Relaxed point defects in MoS2 (P63/mmc)

Each is one defect in a periodic cell, named by the atoms that it adds and removes. Nearby atoms may have rearranged, and its site needn't be the most stable one. Unless it was free, the lattice is the bulk crystal's, which may come from another functional.

One interstitial B atom (BMo38S76, atomic moments summing to 0.9 μB), loosely relaxed in r2SCAN+rVV10:
115
Lattice="-11.1057 -8.2438 0 1.5865 -13.7397 0 -3.173 -5.4959 12.4349" pbc="T T T"
S -6.337 -18.227 1.321
B -7.877 -6.311 1.326
S -6.331 -7.321 1.422
S -7.88 -21.03 1.542
S -9.531 -18.312 1.573
S -7.932 -15.592 1.566
S -4.756 -15.584 1.567
S -1.571 -15.563 1.566
S -9.52 -12.832 1.563
S -6.349 -12.836 1.562
S -3.176 -12.825 1.56
S 0.019 -12.813 1.582
S -11.083 -10.062 1.584
S -7.929 -10.096 1.579
S -4.78 -10.063 1.573
S -1.601 -10.073 1.565
S -3.191 -7.323 1.575
S -0.008 -7.332 1.561
S -4.744 -4.573 1.573
S -1.586 -4.579 1.563
Mo -7.936 -17.417 3.125
Mo -4.755 -17.413 3.124
Mo -9.523 -14.665 3.116
Mo -6.346 -14.674 3.116
Mo -3.172 -14.657 3.116
Mo 0.011 -14.649 3.124
Mo -11.105 -11.915 3.121
Mo -7.933 -11.927 3.123
Mo -4.764 -11.914 3.115
Mo -1.595 -11.907 3.118
Mo -6.366 -9.175 3.147
Mo -3.19 -9.157 3.121
Mo -0.011 -9.157 3.122
Mo -4.76 -6.396 3.141
Mo -1.592 -6.412 3.119
Mo -3.166 -3.659 3.122
Mo -9.525 -20.121 3.154
Mo -9.49 -9.184 3.159
Mo -6.371 -20.187 3.443
S -9.532 -18.305 4.686
S -6.346 -18.264 4.75
S -3.163 -18.308 4.676
S -11.111 -15.572 4.672
S -7.935 -15.583 4.673
S -4.755 -15.581 4.672
S -1.582 -15.565 4.672
S -9.522 -12.84 4.674
S -6.341 -12.841 4.67
S -3.18 -12.827 4.669
S -0.014 -12.814 4.682
S -11.103 -10.094 4.684
S -7.931 -10.108 4.695
S -4.767 -10.09 4.68
S -1.601 -10.077 4.672
S -3.173 -7.325 4.68
S -1.586 -4.584 4.674
S -8.029 -21.124 4.791
S -6.281 -7.369 4.773
S -11.104 -11.908 7.741
S -11.112 -22.888 7.764
S -9.518 -20.144 7.787
S -6.341 -20.146 7.791
S -11.103 -17.41 7.786
S -7.929 -17.407 7.792
S -4.759 -17.406 7.791
S -1.597 -17.403 7.769
S -12.694 -14.668 7.771
S -9.512 -14.669 7.767
S -6.341 -14.658 7.784
S -3.177 -14.652 7.782
S -7.916 -11.907 7.767
S -4.754 -11.906 7.787
S -1.587 -11.904 7.787
S -9.507 -9.15 7.767
S -6.336 -9.158 7.785
S -3.171 -9.162 7.79
S -4.759 -6.412 7.79
Mo -9.516 -23.812 9.303
Mo -11.104 -21.067 9.334
Mo -7.928 -21.067 9.336
Mo -12.689 -18.319 9.343
Mo -9.516 -18.318 9.344
Mo -6.343 -18.319 9.347
Mo -3.169 -18.319 9.34
Mo -11.102 -15.572 9.328
Mo -7.93 -15.571 9.337
Mo -4.756 -15.571 9.34
Mo -1.584 -15.57 9.324
Mo -12.69 -12.823 9.306
Mo -9.514 -12.825 9.303
Mo -6.343 -12.824 9.336
Mo -3.17 -12.823 9.34
Mo -7.928 -10.076 9.325
Mo -4.756 -10.076 9.343
Mo -6.343 -7.327 9.343
Mo -3.17 -7.327 9.339
S -11.102 -11.907 10.825
S -11.1 -22.909 10.872
S -7.934 -22.91 10.875
S -12.687 -20.156 10.895
S -9.518 -20.156 10.893
S -6.347 -20.156 10.898
S -11.103 -17.397 10.894
S -7.932 -17.398 10.899
S -4.753 -17.403 10.898
S -1.57 -17.402 10.88
S -6.345 -14.654 10.892
S -3.165 -14.659 10.889
S -12.683 -14.644 10.881
S -9.522 -14.644 10.877
S -7.942 -11.909 10.877
S -4.76 -11.911 10.895
S -6.349 -9.164 10.892
S -3.17 -9.158 10.896
S -4.754 -6.411 10.896

One interstitial B atom (BMo18S36, charge +3), loosely relaxed in HSE06:
55
Lattice="9.5191 0 0 4.7596 8.2438 0 0 0 12.4349" pbc="T T T"
B 12.73 7.334 0.592
S 7.96 0.91 1.371
S 3.209 3.634 1.449
S 4.776 6.413 1.366
S 11.159 6.421 1.38
S 1.64 0.928 1.453
S 4.771 0.931 1.451
S 6.373 3.66 1.467
S 9.559 3.66 1.477
S 7.966 6.417 1.478
Mo 3.201 1.824 2.994
Mo 6.352 1.807 2.979
Mo 9.568 1.807 2.975
Mo 4.759 4.565 2.977
Mo 7.959 4.573 2.997
Mo 11.168 4.568 2.976
Mo 6.366 7.35 2.972
Mo 12.724 7.327 3.021
Mo 9.559 7.352 2.975
S 1.611 0.907 4.533
S 4.797 0.91 4.537
S 7.965 0.916 4.516
S 3.207 3.665 4.538
S 6.36 3.652 4.517
S 9.571 3.654 4.514
S 4.793 6.409 4.513
S 7.966 6.429 4.511
S 11.142 6.411 4.516
S 3.198 1.869 7.873
S 6.39 1.862 7.892
S 9.52 1.858 7.89
S 4.788 4.633 7.891
S 7.955 4.615 7.872
S 11.128 4.635 7.893
S 6.35 7.351 7.89
S 9.562 7.352 7.893
S 12.715 7.363 7.971
Mo 1.61 0.954 9.404
Mo 4.792 0.955 9.408
Mo 3.202 3.707 9.408
Mo 6.376 3.704 9.411
Mo 9.546 3.703 9.411
Mo 7.96 6.451 9.41
Mo 7.958 0.977 9.469
Mo 4.806 6.435 9.466
Mo 11.116 6.439 9.468
S 3.195 1.866 10.926
S 9.566 1.887 10.947
S 7.957 4.616 10.937
S 11.122 4.583 10.947
S 6.398 7.373 10.944
S 9.513 7.372 10.945
S 6.345 1.889 10.953
S 4.79 4.581 10.952
S 12.721 7.359 11.045

One interstitial B atom (BMo18S36, charge +2, atomic moments summing to 0.9 μB), loosely relaxed in HSE06:
55
Lattice="9.5191 0 0 4.7596 8.2438 0 0 0 12.4349" pbc="T T T"
B 3.174 1.831 0.741
S 1.609 0.925 1.423
S 4.729 0.919 1.419
S 3.164 3.637 1.417
S 7.93 0.921 1.529
S 6.363 3.671 1.503
S 9.489 3.674 1.498
S 4.764 6.406 1.528
S 7.928 6.375 1.497
S 11.093 6.404 1.523
Mo 6.331 1.853 3.033
Mo 9.516 1.861 3.036
Mo 11.069 4.55 3.037
Mo 4.774 4.552 3.032
Mo 7.921 4.568 3.046
Mo 6.375 7.303 3.038
Mo 9.475 7.303 3.04
Mo 12.682 7.318 3.042
Mo 3.171 1.834 3.117
S 1.574 0.905 4.583
S 4.766 0.9 4.584
S 7.929 0.925 4.565
S 3.167 3.678 4.585
S 6.331 3.653 4.584
S 9.515 3.659 4.588
S 4.769 6.4 4.566
S 7.929 6.403 4.59
S 11.082 6.396 4.567
S 7.938 4.585 7.846
S 12.697 7.332 7.848
S 3.178 1.837 7.901
S 6.34 1.829 7.859
S 9.535 1.831 7.859
S 4.753 4.58 7.858
S 11.122 4.583 7.859
S 6.35 7.344 7.859
S 9.527 7.344 7.859
Mo 1.586 0.919 9.414
Mo 4.778 0.917 9.415
Mo 7.942 0.924 9.383
Mo 3.181 3.685 9.415
Mo 6.354 3.672 9.379
Mo 9.531 3.673 9.38
Mo 4.768 6.421 9.383
Mo 7.943 6.422 9.38
Mo 11.117 6.422 9.384
S 6.369 1.844 10.916
S 9.506 1.844 10.915
S 4.78 4.597 10.917
S 7.938 4.584 10.902
S 11.095 4.598 10.92
S 6.348 7.313 10.916
S 9.527 7.312 10.92
S 12.698 7.333 10.911
S 3.178 1.837 10.96

One interstitial B atom (BMo18S36, charge +1), loosely relaxed in HSE06:
55
Lattice="9.5191 0 0 4.7596 8.2438 0 0 0 12.4349" pbc="T T T"
B 3.169 1.828 1.157
S 1.584 0.91 1.464
S 4.751 0.912 1.475
S 3.169 3.655 1.476
S 7.933 0.926 1.594
S 6.366 3.672 1.573
S 9.494 3.673 1.566
S 4.771 6.405 1.594
S 7.931 6.38 1.565
S 11.095 6.404 1.592
Mo 6.339 1.858 3.115
Mo 9.516 1.866 3.117
Mo 4.783 4.555 3.115
Mo 7.929 4.573 3.115
Mo 11.07 4.552 3.117
Mo 6.379 7.3 3.119
Mo 9.479 7.303 3.119
Mo 12.687 7.32 3.102
Mo 3.177 1.835 3.253
S 7.933 0.92 4.637
S 4.769 6.404 4.637
S 11.088 6.398 4.637
S 1.562 0.898 4.681
S 4.787 0.892 4.685
S 3.17 3.7 4.685
S 6.342 3.658 4.655
S 9.516 3.663 4.657
S 7.934 6.402 4.659
S 3.175 1.836 7.764
S 6.352 1.837 7.771
S 9.516 1.837 7.77
S 4.764 4.587 7.771
S 7.934 4.584 7.774
S 11.104 4.587 7.771
S 6.346 7.328 7.77
S 9.522 7.328 7.77
S 12.693 7.332 7.774
Mo 1.588 0.921 9.293
Mo 4.768 0.921 9.294
Mo 7.938 0.922 9.305
Mo 3.178 3.675 9.294
Mo 6.351 3.671 9.304
Mo 9.524 3.671 9.303
Mo 4.764 6.419 9.305
Mo 7.938 6.419 9.303
Mo 11.111 6.419 9.305
S 3.174 1.835 10.8
S 6.347 1.835 10.833
S 9.522 1.835 10.832
S 4.76 4.583 10.833
S 7.935 4.584 10.833
S 11.108 4.583 10.833
S 6.348 7.332 10.831
S 9.52 7.332 10.832
S 12.693 7.331 10.836

One interstitial B atom (BMo18S36, atomic moments summing to 0.9 μB), loosely relaxed in HSE06:
55
Lattice="9.5191 0 0 4.7596 8.2438 0 0 0 12.4349" pbc="T T T"
S 3.174 3.78 1.302
S 4.802 0.9 1.377
B 3.293 1.967 1.546
S 6.355 3.664 1.549
S 7.93 0.912 1.558
S 9.514 3.655 1.558
S 4.764 6.416 1.557
S 7.927 6.407 1.568
S 11.082 6.407 1.552
S 1.697 0.982 1.675
Mo 6.339 1.832 3.079
Mo 9.476 1.838 3.116
Mo 4.755 4.563 3.061
Mo 7.929 4.57 3.083
Mo 11.097 4.559 3.082
Mo 6.334 7.28 3.124
Mo 9.498 7.316 3.105
Mo 12.674 7.311 3.073
Mo 3.09 1.711 3.594
S 7.892 0.898 4.62
S 6.333 3.659 4.6
S 9.512 3.67 4.622
S 4.724 6.365 4.615
S 7.928 6.383 4.634
S 11.094 6.386 4.606
S 4.88 0.848 4.736
S 3.178 3.739 4.691
S 1.345 0.783 4.785
S 3.178 1.839 7.754
S 6.356 1.839 7.759
S 9.52 1.84 7.762
S 4.769 4.589 7.758
S 7.939 4.587 7.76
S 11.106 4.587 7.758
S 6.352 7.33 7.761
S 9.523 7.329 7.759
S 12.697 7.333 7.761
Mo 1.593 0.924 9.284
Mo 4.771 0.924 9.284
Mo 7.942 0.924 9.293
Mo 3.182 3.678 9.284
Mo 6.357 3.674 9.289
Mo 9.527 3.673 9.292
Mo 4.769 6.421 9.292
Mo 7.941 6.42 9.293
Mo 11.114 6.421 9.291
S 3.18 1.839 10.8
S 6.351 1.838 10.819
S 9.527 1.836 10.824
S 4.767 4.586 10.817
S 7.938 4.585 10.824
S 11.11 4.586 10.817
S 6.351 7.337 10.823
S 9.524 7.334 10.818
S 12.697 7.332 10.824

One interstitial B atom (BMo18S36, charge -1), relaxed in HSE06:
55
Lattice="9.5191 0 0 4.7596 8.2438 0 0 0 12.4349" pbc="T T T"
S 9.508 3.744 1.487
S 7.998 6.359 1.484
S 11.022 6.361 1.479
S 1.577 0.912 1.604
S 4.754 0.902 1.58
S 7.935 0.913 1.611
S 3.16 3.665 1.579
S 6.343 3.663 1.571
S 4.757 6.417 1.612
Mo 3.171 1.829 3.095
Mo 6.33 1.828 3.094
Mo 9.512 2.061 3.096
Mo 4.749 4.567 3.095
Mo 7.956 4.591 3.095
Mo 11.051 4.596 3.095
Mo 6.547 7.203 3.093
Mo 12.462 7.194 3.093
Mo 9.508 7.266 3.094
B 14.255 8.223 3.08
S 1.58 0.912 4.588
S 4.754 0.902 4.609
S 7.935 0.911 4.579
S 3.16 3.665 4.612
S 6.343 3.662 4.619
S 4.757 6.419 4.575
S 9.508 3.743 4.704
S 7.997 6.36 4.705
S 11.023 6.362 4.709
S 3.185 1.84 7.777
S 6.358 1.84 7.778
S 9.531 1.84 7.779
S 4.771 4.589 7.778
S 7.943 4.587 7.781
S 11.119 4.588 7.78
S 6.358 7.337 7.779
S 9.532 7.338 7.781
S 12.705 7.337 7.779
Mo 1.602 0.928 9.31
Mo 4.775 0.928 9.31
Mo 7.948 0.928 9.311
Mo 3.189 3.675 9.31
Mo 6.361 3.675 9.31
Mo 9.535 3.675 9.31
Mo 4.776 6.423 9.31
Mo 7.948 6.424 9.31
Mo 11.122 6.424 9.31
S 3.185 1.84 10.843
S 6.358 1.84 10.843
S 9.532 1.84 10.842
S 4.771 4.588 10.843
S 7.943 4.587 10.84
S 11.12 4.587 10.84
S 6.358 7.336 10.842
S 9.532 7.337 10.841
S 12.706 7.336 10.842

One interstitial Ni atom (Mo18NiS36, charge +2, atomic moments summing to 1.9 μB), loosely relaxed in r2SCAN+rVV10:
55
Lattice="9.5191 0 0 4.7596 8.2438 0 0 0 12.4349" pbc="T T T"
S 4.771 0.921 1.543
S 3.18 3.675 1.542
S 6.365 3.678 1.539
S 1.566 0.908 1.561
S 7.979 0.91 1.564
S 9.533 3.675 1.56
S 7.945 6.424 1.56
S 11.122 6.424 1.562
S 4.774 6.461 1.565
Mo 3.188 1.842 3.086
Mo 6.345 1.843 3.086
Mo 9.526 1.85 3.132
Mo 4.767 4.574 3.086
Mo 7.94 4.586 3.108
Mo 11.118 4.586 3.109
Mo 6.364 7.328 3.133
Mo 9.529 7.337 3.109
Mo 12.693 7.331 3.135
S 1.612 0.935 4.666
S 4.771 0.939 4.652
S 7.928 0.936 4.669
S 3.197 3.666 4.653
S 6.346 3.666 4.652
S 9.531 3.684 4.673
S 4.771 6.401 4.668
S 7.954 6.416 4.674
S 11.109 6.417 4.676
S 3.17 1.827 7.755
S 6.324 1.829 7.753
S 9.51 1.843 7.76
S 4.748 4.56 7.754
S 7.933 4.577 7.775
S 11.082 4.578 7.776
S 6.353 7.311 7.759
S 9.508 7.305 7.777
S 12.665 7.31 7.763
Mo 1.586 0.913 9.297
Mo 4.751 0.907 9.32
Mo 7.917 0.92 9.293
Mo 3.162 3.659 9.319
Mo 6.339 3.658 9.319
Mo 9.511 3.669 9.342
Mo 4.756 6.394 9.293
Mo 7.933 6.401 9.341
Mo 11.089 6.402 9.344
S 3.159 1.821 10.868
S 6.335 1.822 10.868
S 9.507 1.786 10.868
S 4.748 4.571 10.868
S 7.913 4.565 10.889
S 11.098 4.568 10.886
S 6.302 7.334 10.867
S 9.507 7.323 10.885
S 12.719 7.34 10.858
Ni 14.239 8.218 12.433

One interstitial Ni atom (Mo18NiS36, charge +4, atomic moments summing to 3.6 μB), loosely relaxed in r2SCAN+rVV10:
55
Lattice="9.5191 0 0 4.7596 8.2438 0 0 0 12.4349" pbc="T T T"
Ni 4.754 8.225 0
S 1.564 0.892 1.586
S 4.775 0.91 1.571
S 7.983 0.894 1.589
S 3.184 3.663 1.569
S 6.368 3.664 1.567
S 9.534 3.664 1.597
S 4.775 6.446 1.588
S 7.948 6.409 1.596
S 11.122 6.411 1.596
Mo 3.191 1.827 3.109
Mo 6.348 1.827 3.112
Mo 4.77 4.561 3.112
Mo 7.935 4.567 3.137
Mo 11.124 4.567 3.136
Mo 9.53 7.327 3.136
Mo 9.529 1.835 3.16
Mo 6.367 7.312 3.159
Mo 12.692 7.313 3.159
S 1.62 0.92 4.682
S 4.776 0.929 4.669
S 7.933 0.92 4.684
S 3.205 3.649 4.67
S 6.347 3.649 4.67
S 9.537 3.669 4.693
S 4.776 6.387 4.684
S 7.958 6.403 4.694
S 11.115 6.402 4.694
S 3.164 1.805 7.741
S 6.32 1.805 7.741
S 4.741 4.538 7.743
S 9.502 1.821 7.751
S 7.931 4.558 7.765
S 11.074 4.559 7.766
S 6.345 7.288 7.751
S 9.503 7.278 7.766
S 12.658 7.287 7.754
Mo 1.586 0.895 9.276
Mo 4.748 0.88 9.299
Mo 7.911 0.896 9.276
Mo 3.154 3.64 9.3
Mo 6.343 3.641 9.299
Mo 9.509 3.647 9.323
Mo 4.749 6.372 9.275
Mo 7.93 6.38 9.324
Mo 11.087 6.38 9.327
S 3.157 1.797 10.839
S 6.33 1.798 10.839
S 9.504 1.762 10.847
S 4.745 4.544 10.839
S 6.296 7.314 10.847
S 12.716 7.317 10.849
S 7.91 4.543 10.869
S 11.094 4.544 10.866
S 9.503 7.297 10.865

One interstitial Ni atom (Mo38NiS76), loosely relaxed in r2SCAN+rVV10:
115
Lattice="-11.1057 -8.2438 0 1.5865 -13.7397 0 -3.173 -5.4959 12.4349" pbc="T T T"
Ni -7.94 -6.416 0.524
S -7.995 -21.103 1.527
S -6.346 -18.25 1.528
S -6.286 -7.362 1.528
S -9.526 -18.316 1.564
S -7.938 -15.566 1.571
S -4.755 -15.567 1.571
S -1.585 -15.571 1.571
S -9.521 -12.825 1.571
S -6.347 -12.826 1.571
S -3.174 -12.825 1.572
S -0.009 -12.823 1.571
S -11.109 -10.083 1.572
S -7.933 -10.084 1.564
S -4.757 -10.085 1.57
S -1.589 -10.076 1.571
S -3.166 -7.328 1.571
S -0.002 -7.327 1.572
S -4.752 -4.577 1.564
S -1.586 -4.581 1.572
Mo -6.346 -20.15 3.108
Mo -9.528 -20.14 3.129
Mo -7.946 -17.4 3.129
Mo -4.744 -17.402 3.129
Mo -9.52 -14.653 3.129
Mo -6.346 -14.656 3.126
Mo -3.172 -14.654 3.129
Mo 0 -14.654 3.127
Mo -11.107 -11.908 3.13
Mo -7.932 -11.91 3.126
Mo -4.759 -11.909 3.129
Mo -1.589 -11.908 3.13
Mo -9.514 -9.172 3.129
Mo -6.349 -9.172 3.129
Mo -3.173 -9.16 3.126
Mo -0.002 -9.158 3.126
Mo -4.75 -6.4 3.129
Mo -1.585 -6.411 3.13
Mo -3.17 -3.662 3.127
S -7.925 -21.063 4.665
S -9.523 -18.318 4.686
S -6.347 -18.33 4.665
S -3.17 -18.319 4.687
S -11.106 -15.573 4.685
S -7.933 -15.572 4.685
S -4.76 -15.572 4.685
S -1.586 -15.572 4.684
S -9.52 -12.824 4.685
S -6.348 -12.826 4.683
S -3.174 -12.825 4.686
S -0.002 -12.824 4.685
S -11.107 -10.076 4.685
S -7.932 -10.08 4.685
S -4.76 -10.078 4.685
S -1.588 -10.076 4.684
S -6.356 -7.324 4.665
S -3.174 -7.33 4.685
S -1.588 -4.581 4.686
S -11.11 -22.893 7.766
S -9.518 -20.15 7.771
S -6.344 -20.149 7.771
S -11.105 -17.405 7.772
S -7.931 -17.405 7.771
S -4.761 -17.402 7.771
S -1.593 -17.4 7.765
S -12.693 -14.663 7.765
S -9.517 -14.663 7.765
S -6.345 -14.655 7.772
S -3.174 -14.654 7.772
S -11.105 -11.907 7.776
S -7.924 -11.905 7.766
S -4.757 -11.907 7.772
S -1.587 -11.905 7.772
S -9.512 -9.153 7.765
S -6.344 -9.158 7.771
S -3.173 -9.161 7.772
S -4.76 -6.412 7.771
Mo -9.519 -23.799 9.316
Mo -11.107 -21.066 9.328
Mo -7.931 -21.066 9.327
Mo -12.693 -18.32 9.329
Mo -9.519 -18.32 9.328
Mo -6.346 -18.321 9.329
Mo -3.177 -18.32 9.327
Mo -11.106 -15.573 9.324
Mo -7.931 -15.575 9.327
Mo -4.76 -15.573 9.329
Mo -1.587 -15.572 9.325
Mo -12.707 -12.833 9.316
Mo -9.505 -12.833 9.316
Mo -6.344 -12.825 9.328
Mo -3.172 -12.825 9.329
Mo -7.933 -10.076 9.325
Mo -4.76 -10.077 9.329
Mo -6.347 -7.329 9.329
Mo -3.175 -7.332 9.327
S -11.104 -22.897 10.879
S -7.932 -22.897 10.88
S -6.345 -20.15 10.886
S -12.691 -20.15 10.886
S -9.518 -20.15 10.885
S -11.105 -17.402 10.885
S -7.931 -17.404 10.885
S -4.76 -17.403 10.886
S -1.588 -17.405 10.879
S -12.694 -14.656 10.879
S -9.516 -14.656 10.879
S -6.345 -14.655 10.885
S -3.171 -14.656 10.885
S -11.106 -11.908 10.856
S -7.93 -11.908 10.88
S -4.758 -11.907 10.886
S -6.347 -9.16 10.885
S -3.173 -9.16 10.886
S -4.76 -6.411 10.884

One interstitial Ni atom (Mo38NiS76, charge +1, atomic moments summing to 0.9 μB), relaxed in r2SCAN+rVV10:
115
Lattice="-11.1057 -8.2438 0 1.5865 -13.7397 0 -3.173 -5.4959 12.4349" pbc="T T T"
Ni -7.932 -6.414 0.502
S -7.977 -21.096 1.533
S -6.341 -18.261 1.532
S -6.291 -7.357 1.533
S -9.52 -18.315 1.552
S -7.932 -15.559 1.554
S -4.749 -15.559 1.555
S -1.582 -15.571 1.554
S -9.516 -12.823 1.554
S -6.34 -12.824 1.554
S -3.168 -12.824 1.555
S -0.008 -12.824 1.556
S -11.109 -10.087 1.556
S -7.927 -10.084 1.553
S -4.747 -10.088 1.556
S -1.582 -10.077 1.554
S -3.155 -7.331 1.555
S 0.007 -7.326 1.554
S -4.748 -4.577 1.551
S -1.58 -4.583 1.554
Mo -9.526 -20.144 3.108
Mo -6.34 -20.149 3.106
Mo -7.939 -17.393 3.108
Mo -4.741 -17.395 3.107
Mo -9.514 -14.651 3.112
Mo -6.34 -14.653 3.11
Mo -3.165 -14.652 3.111
Mo 0.003 -14.655 3.109
Mo -11.102 -11.91 3.111
Mo -7.927 -11.909 3.109
Mo -4.753 -11.911 3.113
Mo -1.585 -11.906 3.112
Mo -9.515 -9.172 3.108
Mo -6.339 -9.173 3.109
Mo -3.165 -9.161 3.109
Mo 0.004 -9.157 3.107
Mo -4.741 -6.405 3.107
Mo -1.577 -6.412 3.111
Mo -3.166 -3.663 3.107
S -7.929 -21.068 4.652
S -9.517 -18.317 4.667
S -6.341 -18.317 4.651
S -3.166 -18.318 4.667
S -11.099 -15.573 4.667
S -7.928 -15.567 4.668
S -4.754 -15.568 4.668
S -1.582 -15.573 4.667
S -9.515 -12.822 4.668
S -6.343 -12.824 4.668
S -3.168 -12.825 4.67
S 0 -12.825 4.667
S -11.105 -10.079 4.667
S -7.928 -10.079 4.667
S -4.751 -10.079 4.668
S -1.58 -10.075 4.667
S -6.341 -7.329 4.652
S -3.164 -7.331 4.666
S -1.583 -4.581 4.667
S -11.114 -22.893 7.762
S -9.521 -20.15 7.768
S -6.346 -20.151 7.769
S -11.108 -17.406 7.768
S -7.934 -17.407 7.768
S -4.764 -17.403 7.769
S -1.598 -17.401 7.762
S -12.697 -14.666 7.762
S -9.518 -14.666 7.761
S -6.346 -14.657 7.769
S -3.176 -14.655 7.769
S -11.108 -11.908 7.773
S -7.924 -11.905 7.762
S -4.759 -11.908 7.769
S -1.59 -11.906 7.769
S -9.514 -9.153 7.762
S -6.346 -9.16 7.77
S -3.177 -9.163 7.769
S -4.763 -6.414 7.769
Mo -9.522 -23.796 9.313
Mo -11.11 -21.065 9.325
Mo -7.934 -21.066 9.325
Mo -12.697 -18.32 9.326
Mo -9.522 -18.321 9.325
Mo -6.349 -18.321 9.326
Mo -3.18 -18.322 9.325
Mo -11.109 -15.575 9.322
Mo -7.933 -15.577 9.324
Mo -4.762 -15.574 9.327
Mo -1.591 -15.573 9.323
Mo -12.713 -12.836 9.313
Mo -9.503 -12.836 9.312
Mo -6.345 -12.826 9.325
Mo -3.175 -12.825 9.327
Mo -7.935 -10.077 9.324
Mo -4.763 -10.079 9.327
Mo -6.35 -7.33 9.328
Mo -3.178 -7.333 9.325
S -11.108 -11.909 10.832
S -11.108 -22.894 10.874
S -7.935 -22.894 10.875
S -6.348 -20.15 10.882
S -12.695 -20.149 10.882
S -9.521 -20.15 10.88
S -11.108 -17.403 10.881
S -7.934 -17.405 10.881
S -4.763 -17.404 10.882
S -1.592 -17.407 10.874
S -12.699 -14.658 10.874
S -9.517 -14.658 10.874
S -6.347 -14.656 10.881
S -3.174 -14.656 10.881
S -7.931 -11.911 10.875
S -4.76 -11.909 10.883
S -6.349 -9.161 10.882
S -3.177 -9.162 10.882
S -4.763 -6.412 10.881

One interstitial Ni atom (Mo18NiS36, charge +2, atomic moments summing to 1.9 μB), loosely relaxed in HSE06:
55
Lattice="9.5191 0 0 4.7596 8.2438 0 0 0 12.4349" pbc="T T T"
S 1.564 0.906 1.595
S 4.767 0.917 1.572
S 7.975 0.908 1.596
S 3.176 3.674 1.571
S 6.362 3.676 1.567
S 9.529 3.672 1.592
S 7.942 6.42 1.592
S 11.118 6.422 1.593
S 4.771 6.457 1.597
Mo 3.185 1.84 3.09
Mo 6.342 1.84 3.09
Mo 9.525 1.848 3.141
Mo 4.764 4.573 3.089
Mo 7.936 4.583 3.116
Mo 11.113 4.583 3.116
Mo 6.361 7.326 3.141
Mo 9.525 7.334 3.116
Mo 12.689 7.327 3.142
S 1.613 0.933 4.65
S 4.769 0.939 4.632
S 7.924 0.934 4.65
S 3.196 3.664 4.632
S 6.341 3.663 4.632
S 9.528 3.682 4.657
S 4.769 6.398 4.65
S 7.952 6.413 4.657
S 11.107 6.415 4.659
S 3.172 1.829 7.772
S 6.327 1.831 7.77
S 9.512 1.847 7.778
S 4.75 4.561 7.77
S 7.937 4.581 7.796
S 11.083 4.581 7.797
S 6.356 7.312 7.778
S 9.51 7.305 7.797
S 12.665 7.311 7.78
Mo 1.59 0.917 9.289
Mo 4.754 0.91 9.312
Mo 7.919 0.921 9.285
Mo 3.165 3.661 9.312
Mo 6.343 3.661 9.311
Mo 9.514 3.67 9.338
Mo 4.757 6.396 9.285
Mo 7.936 6.404 9.338
Mo 11.092 6.404 9.34
S 3.162 1.823 10.836
S 6.338 1.825 10.836
S 9.509 1.789 10.834
S 4.751 4.573 10.836
S 6.306 7.336 10.834
S 12.719 7.341 10.828
S 7.916 4.568 10.86
S 11.102 4.569 10.857
S 9.51 7.326 10.856
Ni 14.248 8.225 12.432

One interstitial Ni atom (Mo18NiS36, charge +1, atomic moments summing to 0.9 μB), loosely relaxed in HSE06:
55
Lattice="9.5191 0 0 4.7596 8.2438 0 0 0 12.4349" pbc="T T T"
Ni 3.167 1.827 0.453
S 1.543 0.89 1.625
S 4.805 0.893 1.623
S 7.934 0.92 1.619
S 3.176 3.713 1.623
S 6.35 3.665 1.614
S 9.52 3.666 1.613
S 4.765 6.41 1.618
S 7.935 6.41 1.613
S 11.107 6.411 1.615
Mo 7.932 4.576 3.141
Mo 12.691 7.324 3.149
Mo 3.17 1.827 3.16
Mo 6.353 1.834 3.151
Mo 9.506 1.834 3.153
Mo 4.768 4.581 3.152
Mo 11.095 4.582 3.151
Mo 6.344 7.312 3.153
Mo 9.518 7.313 3.151
S 1.583 0.912 4.68
S 4.766 0.912 4.679
S 7.933 0.914 4.684
S 3.174 3.668 4.679
S 6.355 3.667 4.681
S 9.516 3.668 4.682
S 4.761 6.41 4.684
S 7.936 6.405 4.681
S 11.108 6.411 4.684
S 3.172 1.833 7.756
S 6.355 1.837 7.755
S 9.507 1.835 7.756
S 4.767 4.588 7.755
S 7.932 4.582 7.77
S 11.096 4.589 7.755
S 6.34 7.318 7.755
S 9.52 7.317 7.754
S 12.689 7.328 7.769
Mo 1.569 0.908 9.274
Mo 4.783 0.907 9.274
Mo 7.934 0.923 9.296
Mo 3.174 3.693 9.274
Mo 6.346 3.667 9.295
Mo 9.524 3.665 9.295
Mo 4.764 6.413 9.296
Mo 7.934 6.421 9.295
Mo 11.102 6.412 9.295
S 3.172 1.832 10.74
S 6.344 1.827 10.823
S 9.518 1.827 10.823
S 4.754 4.582 10.823
S 7.932 4.581 10.826
S 11.107 4.582 10.825
S 6.34 7.331 10.823
S 9.522 7.329 10.825
S 12.689 7.327 10.827

One interstitial Fe atom (FeMo18S36, charge +2, atomic moments summing to 3.8 μB), loosely relaxed in r2SCAN+rVV10:
55
Lattice="9.5191 0 0 4.7596 8.2438 0 0 0 12.4349" pbc="T T T"
S 1.591 0.904 1.58
S 4.762 0.916 1.561
S 7.94 0.932 1.566
S 3.175 3.667 1.559
S 6.353 3.67 1.556
S 9.526 3.671 1.569
S 4.788 6.415 1.577
S 7.942 6.413 1.573
S 11.11 6.414 1.567
Mo 3.185 1.838 3.111
Mo 6.334 1.838 3.11
Mo 9.522 1.842 3.132
Mo 4.759 4.565 3.111
Mo 7.933 4.577 3.122
Mo 11.112 4.579 3.12
Mo 9.524 7.329 3.122
Mo 12.691 7.322 3.125
Mo 6.363 7.317 3.151
S 1.601 0.926 4.678
S 4.765 0.927 4.672
S 7.928 0.922 4.669
S 3.184 3.662 4.673
S 6.343 3.661 4.672
S 9.526 3.67 4.679
S 4.761 6.401 4.677
S 7.95 6.408 4.686
S 11.115 6.416 4.678
S 6.328 1.836 7.743
S 4.752 4.574 7.75
S 3.163 1.829 7.75
S 9.517 1.843 7.751
S 7.935 4.582 7.757
S 11.094 4.582 7.755
S 6.35 7.322 7.759
S 9.514 7.317 7.756
S 12.677 7.318 7.75
Mo 1.588 0.922 9.302
Mo 4.754 0.914 9.306
Mo 7.916 0.927 9.278
Mo 3.167 3.665 9.308
Mo 6.345 3.667 9.307
Mo 9.519 3.679 9.317
Mo 4.757 6.403 9.297
Mo 7.944 6.406 9.319
Mo 11.093 6.406 9.317
S 12.687 7.34 10.848
S 3.168 1.83 10.861
S 6.336 1.83 10.856
S 9.491 1.828 10.851
S 4.752 4.573 10.859
S 7.925 4.574 10.872
S 11.103 4.577 10.869
S 6.338 7.313 10.862
S 9.516 7.328 10.867
Fe 14.274 8.24 12.432
